Relaxed structures from a DFT study of these cases:
- a 2-atom Ta cluster on bare monoclinic HfO2(-111)
- a single Ta adatom on bare monoclinic HfO2(-111)
- a 3-atom Ta cluster on bare monoclinic HfO2(-111)
- a 4-atom Ta cluster on bare monoclinic HfO2(-111)
- a 5-atom Ta cluster on bare monoclinic HfO2(-111)
- a 6-atom Ta cluster on bare monoclinic HfO2(-111)

They can include metastable forms and reference structures, such as a clean host or a free molecule. Learned potentials proposed many of the starting structures, and made any amorphous part.

A slab (Hf36O72Ta3, net moment 1 μB), relaxed in r2SCAN+rVV10 with the first 36 atoms held:
111
Lattice="11.8704 0 0 -4.9449 11.0328 0 0 0 27.3" pbc="T T F"
O 7.924 3.174 2
O 2.319 6.852 2
O -3.286 10.529 2
O 10.59 0.416 2.448
O 4.985 4.093 2.448
O -0.62 7.771 2.448
O 4.385 0.5 2.553
O -1.22 4.177 2.553
O 5.045 7.855 2.553
O 8.164 0.628 2.949
Hf 9.442 2.306 2.904
O 2.559 4.306 2.949
Hf 3.837 5.984 2.904
O -3.046 7.983 2.949
Hf -1.768 9.662 2.904
O 1.771 1.988 3.136
O 8.036 5.665 3.136
O 2.431 9.343 3.136
Hf 3.79 2.556 3.16
Hf -1.815 6.234 3.16
Hf 4.451 9.911 3.16
Hf 6.25 0.095 3.445
Hf 0.579 0.316 3.425
Hf 0.645 3.772 3.445
Hf 6.844 3.994 3.425
Hf 6.91 7.45 3.445
Hf 1.239 7.671 3.425
O 5.826 2.098 3.943
O 0.221 5.776 3.943
O 6.486 9.454 3.943
O -0.571 2.208 4.154
O 5.695 5.886 4.154
O 0.09 9.564 4.154
O 8.513 3.06 4.492
O 2.908 6.738 4.492
O -2.697 10.416 4.492
O 3.736 2.892 5.13
O -1.87 6.567 5.132
O 4.388 10.255 5.128
O 6.633 0.165 5.497
O 1.034 3.865 5.498
O 7.296 7.53 5.504
O 0.23 0.268 5.737
O 6.489 3.945 5.735
O 0.885 7.615 5.722
Hf 5.512 2.017 6.042
Hf -0.128 5.696 6.032
Hf 6.126 9.396 6.044
O 4.222 0.425 6.224
O -1.398 4.113 6.205
O 4.878 7.773 6.197
Hf 0.355 9.594 6.249
Hf -0.276 2.253 6.282
Hf 5.985 5.913 6.279
Hf 8.523 3.513 6.522
Hf 2.946 7.195 6.466
O -1.581 9.02 6.549
Hf -2.677 10.893 6.499
O 9.669 1.683 6.588
O 4.035 5.35 6.582
Hf 2.766 3.742 6.742
Hf -2.847 7.432 6.739
Hf 8.39 0.12 6.765
O 2.4 9.182 7.022
O 1.774 1.83 7.053
O 8.028 5.509 7.058
O 7.236 1.917 7.26
O 1.623 5.612 7.283
O -3.995 9.282 7.288
O 4.503 2.889 7.627
O -1.078 6.58 7.646
O 5.146 10.219 7.633
O -0.186 2.821 8.261
O 6.002 6.351 8.31
O 0.354 9.968 8.31
O 3.232 7.305 8.613
O -2.347 10.894 8.618
O 8.801 3.579 8.662
O 2.441 3.695 8.85
O -3.18 7.368 8.829
O 3.065 10.994 8.831
Hf 2.083 9.073 9.14
Hf 7.695 5.41 9.338
Hf 2.015 5.701 9.325
Hf -3.606 9.352 9.336
Hf 1.364 1.813 9.377
Hf 7.611 1.982 9.533
O 0.265 0.09 9.631
Hf 4.459 3.2 9.592
O 6.442 3.772 9.619
Hf -1.137 6.954 9.607
O 5.632 1.431 9.707
O 0.892 7.513 9.66
Hf 5.164 10.536 9.688
Hf -1.2 3.591 9.83
Hf -0.579 10.844 9.85
O 9.796 1.578 9.885
O 0.126 5.211 9.86
Hf 5.116 7.069 9.924
O 6.331 8.788 9.857
O 3.863 5.305 10.23
O 3.243 1.663 10.332
O -2.307 5.437 10.296
O -1.728 8.973 10.258
O 3.783 8.989 10.508
O 0.274 2.626 10.797
O 6.622 6.229 10.8
O 1.093 10.052 10.828
Ta 2.898 10.431 11.75
Ta 9.375 1.409 11.914
Ta 8.775 0.009 14.028

A slab (Hf36O72Ta3, net moment 1 μB), relaxed in PBEsol with the first 36 atoms held:
111
Lattice="11.8704 0 0 -4.9449 11.0328 0 0 0 27.3" pbc="T T F"
O 7.924 3.174 2
O 2.319 6.852 2
O -3.286 10.529 2
O 10.59 0.416 2.448
O 4.985 4.093 2.448
O -0.62 7.771 2.448
O 4.385 0.5 2.553
O -1.22 4.177 2.553
O 5.045 7.855 2.553
O 8.164 0.628 2.949
Hf 9.442 2.306 2.904
O 2.559 4.306 2.949
Hf 3.837 5.984 2.904
O -3.046 7.983 2.949
Hf -1.768 9.662 2.904
O 1.771 1.988 3.136
O 8.036 5.665 3.136
O 2.431 9.343 3.136
Hf 3.79 2.556 3.16
Hf -1.815 6.234 3.16
Hf 4.451 9.911 3.16
Hf 6.25 0.095 3.445
Hf 0.579 0.316 3.425
Hf 0.645 3.772 3.445
Hf 6.844 3.994 3.425
Hf 6.91 7.45 3.445
Hf 1.239 7.671 3.425
O 5.826 2.098 3.943
O 0.221 5.776 3.943
O 6.486 9.454 3.943
O -0.571 2.208 4.154
O 5.695 5.886 4.154
O 0.09 9.564 4.154
O 8.513 3.06 4.492
O 2.908 6.738 4.492
O -2.697 10.416 4.492
O 3.743 2.889 5.13
O -1.873 6.561 5.134
O 4.381 10.254 5.126
O 6.642 0.189 5.502
O 1.031 3.858 5.493
O 7.286 7.502 5.498
O 0.217 0.278 5.72
O 6.507 3.946 5.726
O 0.886 7.62 5.732
Hf 5.494 2.013 6.023
Hf -0.124 5.697 6.022
Hf 6.13 9.381 6.044
O 4.222 0.431 6.195
O -1.39 4.102 6.197
O 4.872 7.771 6.225
Hf -0.285 2.241 6.278
Hf 5.982 5.914 6.273
Hf 0.378 9.613 6.294
Hf 8.539 3.54 6.499
Hf 2.915 7.221 6.489
Hf -2.685 10.876 6.476
O 9.649 1.686 6.607
O 4.022 5.356 6.55
O -1.556 9.018 6.573
Hf 2.776 3.768 6.725
Hf -2.838 7.448 6.742
Hf 8.389 0.068 6.769
O 1.774 1.834 7.023
O 8.021 5.517 7.096
O 2.396 9.201 7.063
O -3.98 9.28 7.189
O 7.23 1.938 7.292
O 1.6 5.583 7.277
O 4.545 2.92 7.63
O -1.074 6.539 7.65
O 5.127 10.214 7.626
O -0.208 2.758 8.309
O 5.958 6.267 8.316
O 0.353 10.059 8.324
O 8.849 3.586 8.637
O 3.166 7.214 8.593
O -2.304 10.951 8.579
O 2.445 3.68 8.82
O -3.13 7.375 8.828
O 8.002 0.011 8.88
Hf 1.53 1.73 9.25
Hf 7.616 2.027 9.338
Hf 1.975 5.656 9.322
Hf -3.576 9.403 9.332
O 0.117 0.151 9.362
Hf 7.687 5.506 9.367
Hf 1.988 9.154 9.369
Hf 4.509 3.27 9.59
Hf -1.134 6.847 9.618
O 6.309 8.748 9.595
O 0.863 7.432 9.681
Hf 5.058 10.553 9.682
O 5.708 1.511 9.815
O 6.533 3.847 9.766
Hf 4.937 7.111 9.806
Hf -1.203 3.414 9.864
O 0.106 5.076 9.918
Hf -0.572 10.9 9.938
O 9.46 1.637 10.246
O 3.851 5.299 10.241
O 3.335 1.789 10.311
O -2.335 5.335 10.335
O -1.64 8.896 10.322
O 3.881 8.95 10.302
O 6.642 6.531 10.845
O 0.972 10.001 10.806
O 0.273 2.338 10.88
Ta 0.42 0.299 11.48
Ta 6.739 8.664 11.665
Ta -2.841 9.398 12.023

A slab (Hf36O72Ta3, net moment 1 μB), relaxed in rev-vdW-DF2 with the first 36 atoms held:
111
Lattice="11.8704 0 0 -4.9449 11.0328 0 0 0 27.3" pbc="T T F"
O 7.924 3.174 2
O 2.319 6.852 2
O -3.286 10.529 2
O 10.59 0.416 2.448
O 4.985 4.093 2.448
O -0.62 7.771 2.448
O 4.385 0.5 2.553
O -1.22 4.177 2.553
O 5.045 7.855 2.553
O 8.164 0.628 2.949
Hf 9.442 2.306 2.904
O 2.559 4.306 2.949
Hf 3.837 5.984 2.904
O -3.046 7.983 2.949
Hf -1.768 9.662 2.904
O 1.771 1.988 3.136
O 8.036 5.665 3.136
O 2.431 9.343 3.136
Hf 3.79 2.556 3.16
Hf -1.815 6.234 3.16
Hf 4.451 9.911 3.16
Hf 6.25 0.095 3.445
Hf 0.579 0.316 3.425
Hf 0.645 3.772 3.445
Hf 6.844 3.994 3.425
Hf 6.91 7.45 3.445
Hf 1.239 7.671 3.425
O 5.826 2.098 3.943
O 0.221 5.776 3.943
O 6.486 9.454 3.943
O -0.571 2.208 4.154
O 5.695 5.886 4.154
O 0.09 9.564 4.154
O 8.513 3.06 4.492
O 2.908 6.738 4.492
O -2.697 10.416 4.492
O 3.739 2.888 5.144
O -1.877 6.565 5.149
O 4.378 10.256 5.141
O 6.646 0.19 5.516
O 1.036 3.859 5.507
O 7.292 7.505 5.512
O 0.215 0.275 5.742
O 6.503 3.944 5.745
O 0.882 7.619 5.753
Hf 5.495 2.016 6.045
Hf -0.123 5.701 6.043
Hf 6.131 9.384 6.067
O 4.219 0.43 6.221
O -1.393 4.102 6.215
O 4.871 7.77 6.246
Hf -0.285 2.242 6.302
Hf 5.982 5.914 6.297
Hf 0.378 9.612 6.32
Hf 8.537 3.536 6.52
Hf 2.914 7.215 6.51
Hf -2.687 10.869 6.499
O 9.648 1.681 6.629
O 4.02 5.35 6.567
O -1.558 9.014 6.596
Hf 8.387 0.059 6.798
Hf 2.774 3.76 6.753
Hf -2.842 7.439 6.773
O 1.772 1.83 7.056
O 8.022 5.515 7.123
O 2.399 9.197 7.091
O -3.987 9.275 7.236
O 7.223 1.932 7.33
O 1.593 5.578 7.315
O 4.55 2.915 7.674
O -1.072 6.53 7.693
O 5.13 10.204 7.668
O -0.219 2.753 8.352
O 5.949 6.251 8.358
O 0.349 10.046 8.368
O 3.176 7.208 8.626
O -2.308 10.95 8.625
O 8.85 3.585 8.673
O 8.004 0.003 8.926
O 2.446 3.675 8.864
O -3.136 7.369 8.877
Hf 1.523 1.729 9.302
O 0.112 0.152 9.424
Hf 7.613 2.022 9.39
Hf 7.685 5.501 9.424
Hf 1.973 5.65 9.375
Hf 1.99 9.152 9.426
Hf -3.582 9.396 9.397
Hf 4.504 3.264 9.649
Hf -1.135 6.844 9.674
O 0.864 7.43 9.737
O 6.301 8.741 9.659
Hf 5.057 10.547 9.743
O 6.531 3.84 9.836
O 5.702 1.499 9.86
Hf -1.21 3.411 9.927
Hf 4.933 7.104 9.864
O 0.105 5.07 9.975
Hf -0.577 10.89 9.997
O 9.452 1.634 10.319
O 3.841 5.294 10.318
O 3.325 1.784 10.392
O -2.341 5.33 10.412
O -1.637 8.888 10.38
O 3.873 8.939 10.382
O 0.278 2.344 10.948
O 6.642 6.516 10.911
O 0.977 9.998 10.876
Ta 0.437 0.296 11.569
Ta 6.741 8.662 11.763
Ta -2.826 9.383 12.119

A slab (Hf36O72Ta3, net moment 1 μB), relaxed in PBEsol with the first 36 atoms held:
111
Lattice="11.8704 0 0 -4.9449 11.0328 0 0 0 27.3" pbc="T T F"
O 7.924 3.174 2
O 2.319 6.852 2
O -3.286 10.529 2
O 10.59 0.416 2.448
O 4.985 4.093 2.448
O -0.62 7.771 2.448
O 4.385 0.5 2.553
O -1.22 4.177 2.553
O 5.045 7.855 2.553
O 8.164 0.628 2.949
Hf 9.442 2.306 2.904
O 2.559 4.306 2.949
Hf 3.837 5.984 2.904
O -3.046 7.983 2.949
Hf -1.768 9.662 2.904
O 1.771 1.988 3.136
O 8.036 5.665 3.136
O 2.431 9.343 3.136
Hf 3.79 2.556 3.16
Hf -1.815 6.234 3.16
Hf 4.451 9.911 3.16
Hf 6.25 0.095 3.445
Hf 0.579 0.316 3.425
Hf 0.645 3.772 3.445
Hf 6.844 3.994 3.425
Hf 6.91 7.45 3.445
Hf 1.239 7.671 3.425
O 5.826 2.098 3.943
O 0.221 5.776 3.943
O 6.486 9.454 3.943
O -0.571 2.208 4.154
O 5.695 5.886 4.154
O 0.09 9.564 4.154
O 8.513 3.06 4.492
O 2.908 6.738 4.492
O -2.697 10.416 4.492
O 3.735 2.89 5.128
O -1.872 6.564 5.133
O 4.387 10.25 5.128
O 6.63 0.163 5.493
O 1.033 3.865 5.495
O 7.292 7.529 5.503
O 0.233 0.265 5.731
O 6.49 3.943 5.73
O 0.886 7.614 5.72
Hf 5.509 2.01 6.034
Hf -0.133 5.692 6.026
Hf 6.117 9.394 6.046
O 4.216 0.423 6.219
O -1.401 4.109 6.203
O 4.874 7.772 6.202
Hf 0.359 9.596 6.248
Hf -0.271 2.252 6.267
Hf 5.987 5.914 6.273
Hf 8.516 3.505 6.523
Hf 2.938 7.196 6.468
Hf -2.681 10.885 6.497
O 9.673 1.686 6.585
O 4.035 5.353 6.58
O -1.582 9.018 6.55
Hf 2.77 3.745 6.742
Hf -2.849 7.432 6.743
Hf 8.395 0.123 6.765
O 1.773 1.828 7.05
O 2.395 9.186 7.026
O 8.023 5.503 7.06
O 7.234 1.911 7.25
O 1.623 5.609 7.278
O -3.997 9.274 7.287
O 4.507 2.891 7.621
O -1.088 6.571 7.643
O 5.152 10.235 7.637
O -0.177 2.829 8.245
O 6 6.35 8.305
O 0.351 9.985 8.301
O 3.226 7.307 8.618
O -2.364 10.892 8.618
O 8.789 3.56 8.671
O 2.444 3.695 8.842
O -3.191 7.355 8.831
O 3.074 11.006 8.824
Hf 2.07 9.076 9.148
Hf 7.69 5.399 9.327
Hf 2.02 5.704 9.317
Hf -3.62 9.351 9.333
Hf 1.38 1.797 9.358
Hf 7.593 1.963 9.536
O 0.256 0.093 9.639
Hf 4.456 3.196 9.585
O 6.443 3.76 9.639
Hf -1.148 6.942 9.603
O 0.877 7.509 9.635
O 5.626 1.423 9.703
Hf 5.146 10.552 9.714
Hf -1.164 3.58 9.803
Hf -0.586 10.83 9.85
O 0.13 5.218 9.867
Hf 5.118 7.069 9.916
O 6.315 8.798 9.87
O 9.79 1.618 9.958
O 3.864 5.303 10.221
O -1.746 8.959 10.242
O 3.245 1.661 10.32
O -2.31 5.405 10.294
O 3.771 9.018 10.499
O 0.308 2.638 10.771
O 6.619 6.22 10.79
O 1.039 10.017 10.825
Ta 2.869 10.473 11.715
Ta 9.306 1.427 11.974
Ta 3.882 10.977 13.961

A slab (Hf36O72Ta3, net moment 1 μB), relaxed in rev-vdW-DF2 with the first 36 atoms held:
111
Lattice="11.8704 0 0 -4.9449 11.0328 0 0 0 27.3" pbc="T T F"
O 7.924 3.174 2
O 2.319 6.852 2
O -3.286 10.529 2
O 10.59 0.416 2.448
O 4.985 4.093 2.448
O -0.62 7.771 2.448
O 4.385 0.5 2.553
O -1.22 4.177 2.553
O 5.045 7.855 2.553
O 8.164 0.628 2.949
Hf 9.442 2.306 2.904
O 2.559 4.306 2.949
Hf 3.837 5.984 2.904
O -3.046 7.983 2.949
Hf -1.768 9.662 2.904
O 1.771 1.988 3.136
O 8.036 5.665 3.136
O 2.431 9.343 3.136
Hf 3.79 2.556 3.16
Hf -1.815 6.234 3.16
Hf 4.451 9.911 3.16
Hf 6.25 0.095 3.445
Hf 0.579 0.316 3.425
Hf 0.645 3.772 3.445
Hf 6.844 3.994 3.425
Hf 6.91 7.45 3.445
Hf 1.239 7.671 3.425
O 5.826 2.098 3.943
O 0.221 5.776 3.943
O 6.486 9.454 3.943
O -0.571 2.208 4.154
O 5.695 5.886 4.154
O 0.09 9.564 4.154
O 8.513 3.06 4.492
O 2.908 6.738 4.492
O -2.697 10.416 4.492
O 3.731 2.891 5.143
O -1.875 6.566 5.148
O 4.383 10.255 5.143
O 6.636 0.164 5.507
O 1.037 3.868 5.509
O 7.297 7.53 5.518
O 6.488 3.942 5.749
O 0.883 7.612 5.741
O 0.229 0.263 5.752
Hf -0.132 5.695 6.048
Hf 5.509 2.014 6.056
Hf 6.118 9.397 6.067
O 4.215 0.423 6.243
O -1.404 4.109 6.226
O 4.872 7.771 6.218
Hf -0.271 2.252 6.292
Hf 5.986 5.915 6.3
Hf 0.358 9.597 6.271
Hf 8.514 3.501 6.545
Hf 2.935 7.191 6.487
Hf -2.684 10.88 6.519
O 9.672 1.679 6.61
O 4.033 5.349 6.599
O -1.583 9.014 6.569
Hf 8.392 0.114 6.795
Hf 2.768 3.737 6.77
Hf -2.85 7.424 6.772
O 1.773 1.826 7.077
O 8.022 5.5 7.091
O 2.397 9.184 7.058
O 7.227 1.906 7.288
O 1.616 5.604 7.317
O -4.004 9.268 7.327
O 4.51 2.885 7.664
O -1.083 6.564 7.689
O 5.154 10.222 7.679
O -0.189 2.819 8.29
O 0.343 9.966 8.344
O 5.99 6.343 8.352
O 8.792 3.558 8.71
O 3.23 7.302 8.65
O -2.36 10.889 8.654
O 2.443 3.687 8.887
O -3.191 7.35 8.877
O 3.077 11 8.877
Hf 2.073 9.072 9.195
Hf 1.378 1.797 9.417
Hf 7.685 5.4 9.384
Hf 2.016 5.698 9.37
Hf -3.626 9.346 9.386
Hf 7.593 1.956 9.601
Hf 4.454 3.188 9.644
O 0.247 0.094 9.687
O 5.622 1.41 9.742
O 6.44 3.758 9.705
Hf -1.15 6.938 9.664
O 0.879 7.505 9.704
Hf 5.137 10.548 9.776
Hf -1.174 3.572 9.864
O 0.126 5.207 9.918
O 6.315 8.793 9.932
Hf -0.593 10.819 9.91
O 9.774 1.615 10.046
Hf 5.105 7.067 9.981
O 3.852 5.298 10.298
O -1.756 8.956 10.32
O 3.24 1.651 10.402
O -2.318 5.399 10.373
O 3.771 8.989 10.566
O 0.312 2.637 10.84
O 6.62 6.223 10.86
O 1.045 10.014 10.887
Ta 2.865 10.434 11.826
Ta 9.281 1.41 12.081
Ta 3.799 11.009 14.113

A slab (Hf36O72Ta4), relaxed in r2SCAN+rVV10 with the first 36 atoms held:
112
Lattice="11.8704 0 0 -4.9449 11.0328 0 0 0 27.3" pbc="T T F"
O 7.924 3.174 2
O 2.319 6.852 2
O -3.286 10.529 2
O 10.59 0.416 2.448
O 4.985 4.093 2.448
O -0.62 7.771 2.448
O 4.385 0.5 2.553
O -1.22 4.177 2.553
O 5.045 7.855 2.553
O 8.164 0.628 2.949
Hf 9.442 2.306 2.904
O 2.559 4.306 2.949
Hf 3.837 5.984 2.904
O -3.046 7.983 2.949
Hf -1.768 9.662 2.904
O 1.771 1.988 3.136
O 8.036 5.665 3.136
O 2.431 9.343 3.136
Hf 3.79 2.556 3.16
Hf -1.815 6.234 3.16
Hf 4.451 9.911 3.16
Hf 6.25 0.095 3.445
Hf 0.579 0.316 3.425
Hf 0.645 3.772 3.445
Hf 6.844 3.994 3.425
Hf 6.91 7.45 3.445
Hf 1.239 7.671 3.425
O 5.826 2.098 3.943
O 0.221 5.776 3.943
O 6.486 9.454 3.943
O -0.571 2.208 4.154
O 5.695 5.886 4.154
O 0.09 9.564 4.154
O 8.513 3.06 4.492
O 2.908 6.738 4.492
O -2.697 10.416 4.492
O 3.733 2.886 5.131
O -1.874 6.578 5.126
O 4.396 10.234 5.134
O 6.638 0.174 5.494
O 1.025 3.836 5.501
O 7.301 7.54 5.503
O 0.235 0.269 5.731
O 6.491 3.936 5.739
O 0.883 7.635 5.723
Hf 5.485 2.02 6.023
Hf 6.153 9.371 6.03
Hf -0.123 5.713 6.051
O 4.213 0.428 6.205
O -1.385 4.096 6.226
O 4.89 7.785 6.228
Hf -0.286 2.239 6.28
Hf 5.984 5.922 6.298
Hf 0.373 9.593 6.281
Hf 8.535 3.532 6.483
Hf 2.932 7.208 6.495
Hf -2.675 10.899 6.493
O 9.63 1.666 6.551
O 4.04 5.35 6.566
O -1.568 9.043 6.603
Hf 8.375 0.074 6.731
Hf 2.764 3.779 6.738
Hf -2.818 7.424 6.759
O 8.033 5.514 7.037
O 2.424 9.188 7.046
O 1.761 1.845 7.079
O 1.629 5.625 7.214
O 7.208 1.894 7.282
O -3.993 9.287 7.287
O 4.532 2.872 7.635
O -1.118 6.549 7.636
O 5.202 10.276 7.646
O -0.303 2.6 8.323
O 5.955 6.264 8.323
O 0.432 10.101 8.306
O 8.787 3.525 8.589
O -2.419 10.937 8.627
O 3.296 7.324 8.655
O 2.461 3.701 8.818
O 3.106 11.018 8.839
O -3.218 7.356 8.855
Hf 7.586 1.973 9.327
Hf 7.635 5.422 9.312
Hf 2.121 9.126 9.321
Hf -3.634 9.363 9.335
Hf 1.415 1.832 9.351
Hf 2.055 5.734 9.364
O 0.784 7.527 9.44
Hf 4.489 3.153 9.599
O 0.083 5.083 9.643
Hf 5.168 10.645 9.606
O 6.498 3.724 9.701
Hf -1.218 6.871 9.69
O 0.238 0.168 9.768
Hf -1.307 3.455 9.841
O 6.306 8.854 9.806
Hf -0.607 10.806 9.836
O 5.704 1.383 9.865
Hf 5.108 7.139 10.006
O 9.472 1.618 10.245
O -1.811 8.989 10.239
O 3.257 1.662 10.327
O 4.057 5.132 10.265
O 9.504 5.273 10.267
O 3.926 9.252 10.521
O 0.402 2.836 10.849
O 6.693 6.296 10.787
O 0.767 9.767 10.874
Ta 0.95 7.711 11.594
Ta 0.554 4.899 11.725
Ta 2.924 5.647 12.006
Ta 3.251 8.172 12.182

A slab (Hf36O72Ta4, net moment 2 μB), relaxed in r2SCAN+rVV10 with the first 36 atoms held:
112
Lattice="11.8704 0 0 -4.9449 11.0328 0 0 0 27.3" pbc="T T F"
O 7.924 3.174 2
O 2.319 6.852 2
O -3.286 10.529 2
O 10.59 0.416 2.448
O 4.985 4.093 2.448
O -0.62 7.771 2.448
O 4.385 0.5 2.553
O -1.22 4.177 2.553
O 5.045 7.855 2.553
O 8.164 0.628 2.949
Hf 9.442 2.306 2.904
O 2.559 4.306 2.949
Hf 3.837 5.984 2.904
O -3.046 7.983 2.949
Hf -1.768 9.662 2.904
O 1.771 1.988 3.136
O 8.036 5.665 3.136
O 2.431 9.343 3.136
Hf 3.79 2.556 3.16
Hf -1.815 6.234 3.16
Hf 4.451 9.911 3.16
Hf 6.25 0.095 3.445
Hf 0.579 0.316 3.425
Hf 0.645 3.772 3.445
Hf 6.844 3.994 3.425
Hf 6.91 7.45 3.445
Hf 1.239 7.671 3.425
O 5.826 2.098 3.943
O 0.221 5.776 3.943
O 6.486 9.454 3.943
O -0.571 2.208 4.154
O 5.695 5.886 4.154
O 0.09 9.564 4.154
O 8.513 3.06 4.492
O 2.908 6.738 4.492
O -2.697 10.416 4.492
O 3.746 2.875 5.133
O -1.899 6.545 5.111
O 4.385 10.222 5.14
O 6.645 0.173 5.51
O 1.022 3.816 5.502
O 7.279 7.544 5.489
O 0.233 0.267 5.729
O 6.496 3.935 5.737
O 0.893 7.638 5.713
Hf 5.501 2.024 6.036
Hf -0.123 5.701 6.049
Hf 6.141 9.383 6.029
O 4.233 0.428 6.217
Hf -0.292 2.23 6.309
O -1.378 4.094 6.28
Hf 5.985 5.918 6.297
O 4.894 7.782 6.278
Hf 0.372 9.586 6.277
O 9.609 1.677 6.537
Hf 8.536 3.541 6.508
O 4.058 5.332 6.546
Hf 2.933 7.188 6.492
O -1.582 9.06 6.543
Hf -2.661 10.893 6.474
Hf 8.376 0.081 6.75
Hf 2.779 3.764 6.723
Hf -2.844 7.44 6.71
O 8.006 5.525 7.042
O 1.785 1.835 7.053
O 2.435 9.168 7.077
O 1.659 5.605 7.165
O 7.23 1.933 7.309
O -3.994 9.285 7.273
O -1.106 6.701 7.519
O 5.21 10.307 7.641
O 4.55 2.866 7.657
O 0.416 10.015 8.324
O -0.33 2.389 8.361
O 5.923 6.259 8.359
O -2.392 10.92 8.608
O 8.809 3.626 8.687
O 3.19 7.195 8.661
O 2.457 3.636 8.805
O -3.238 7.319 8.826
O 3.071 11.015 8.838
O -0.112 5.012 9.103
Hf 1.452 1.716 9.263
Hf 1.905 5.591 9.346
Hf 2.15 9.057 9.312
Hf -3.638 9.357 9.317
Hf 7.624 1.987 9.364
Hf 7.565 5.46 9.377
Hf -1.242 6.918 9.546
O 0.768 7.403 9.544
Hf 4.478 3.114 9.632
Hf 5.152 10.63 9.608
O 0.279 0.099 9.838
O 6.473 3.727 9.752
O 6.327 8.814 9.766
O 5.739 1.351 9.894
Hf -1.2 3.537 9.893
Hf -0.531 10.722 9.895
Hf 5.005 7.198 9.962
O 9.473 1.584 10.246
O -1.787 8.968 10.172
O 3.295 1.588 10.32
O 3.901 5.147 10.31
O 3.959 9.124 10.297
O -2.345 5.406 10.513
O 0.569 2.82 10.778
O 6.572 6.312 10.828
O 0.904 9.606 10.867
Ta 0.872 7.26 11.661
Ta 0.842 4.362 12.137
Ta 2.961 5.743 12.05
Ta -1.176 5.74 12.277

A slab (Hf36O72Ta4), relaxed in r2SCAN+rVV10 with the first 36 atoms held:
112
Lattice="11.8704 0 0 -4.9449 11.0328 0 0 0 27.3" pbc="T T F"
O 7.924 3.174 2
O 2.319 6.852 2
O -3.286 10.529 2
O 10.59 0.416 2.448
O 4.985 4.093 2.448
O -0.62 7.771 2.448
O 4.385 0.5 2.553
O -1.22 4.177 2.553
O 5.045 7.855 2.553
O 8.164 0.628 2.949
Hf 9.442 2.306 2.904
O 2.559 4.306 2.949
Hf 3.837 5.984 2.904
O -3.046 7.983 2.949
Hf -1.768 9.662 2.904
O 1.771 1.988 3.136
O 8.036 5.665 3.136
O 2.431 9.343 3.136
Hf 3.79 2.556 3.16
Hf -1.815 6.234 3.16
Hf 4.451 9.911 3.16
Hf 6.25 0.095 3.445
Hf 0.579 0.316 3.425
Hf 0.645 3.772 3.445
Hf 6.844 3.994 3.425
Hf 6.91 7.45 3.445
Hf 1.239 7.671 3.425
O 5.826 2.098 3.943
O 0.221 5.776 3.943
O 6.486 9.454 3.943
O -0.571 2.208 4.154
O 5.695 5.886 4.154
O 0.09 9.564 4.154
O 8.513 3.06 4.492
O 2.908 6.738 4.492
O -2.697 10.416 4.492
O 3.743 2.904 5.138
O -1.885 6.572 5.114
O 4.397 10.244 5.13
O 6.645 0.185 5.503
O 1.027 3.832 5.497
O 7.291 7.534 5.496
O 0.232 0.27 5.733
O 6.497 3.945 5.738
O 0.886 7.631 5.73
Hf 5.481 2.04 6.04
Hf -0.118 5.706 6.045
Hf 6.144 9.372 6.025
O 4.223 0.431 6.178
O -1.387 4.099 6.223
O 4.881 7.781 6.237
Hf -0.289 2.247 6.285
Hf 5.987 5.927 6.305
Hf 0.379 9.596 6.272
Hf 8.537 3.551 6.507
Hf 2.92 7.175 6.506
Hf -2.658 10.885 6.463
O 9.63 1.682 6.569
O 4.051 5.344 6.564
O -1.558 9.037 6.588
Hf 8.38 0.096 6.726
Hf -2.83 7.417 6.73
Hf 2.769 3.792 6.753
O 1.79 1.839 7.025
O 2.448 9.178 7.04
O 8.015 5.52 7.063
O 1.611 5.59 7.227
O 7.221 1.938 7.299
O -3.984 9.284 7.261
O -1.135 6.566 7.588
O 5.193 10.267 7.626
O 4.535 2.881 7.678
O -0.258 2.604 8.323
O 5.96 6.334 8.348
O 0.459 10.129 8.284
O 3.23 7.213 8.638
O -2.352 10.941 8.579
O 8.846 3.58 8.667
O 8.047 0.007 8.819
O 2.457 3.68 8.841
O -3.233 7.361 8.847
Hf 1.522 1.722 9.188
Hf 2.195 9.091 9.234
Hf 7.607 1.995 9.344
Hf -3.633 9.377 9.301
Hf 7.63 5.481 9.419
O 0.783 7.528 9.412
Hf 1.918 5.668 9.471
O 0.26 0.13 9.636
Hf -1.242 7.003 9.607
Hf 5.163 10.604 9.587
Hf 4.475 3.207 9.664
O 6.492 3.766 9.684
O -0.092 5.117 9.659
O 6.357 8.834 9.823
O 5.747 1.418 9.938
Hf -1.259 3.401 9.917
Hf 5.014 7.163 9.945
Hf -0.511 10.796 9.856
O -1.774 9.042 10.189
O 3.305 1.617 10.292
O 9.483 1.579 10.256
O 3.978 9.109 10.284
O 3.964 5.211 10.36
O -2.363 5.382 10.467
O 0.518 2.535 10.766
O 6.576 6.311 10.835
O 0.968 9.724 10.83
Ta 1.014 7.656 11.583
Ta -0.355 5.512 11.829
Ta 2.564 5.645 12.114
Ta 1.008 3.566 12.367
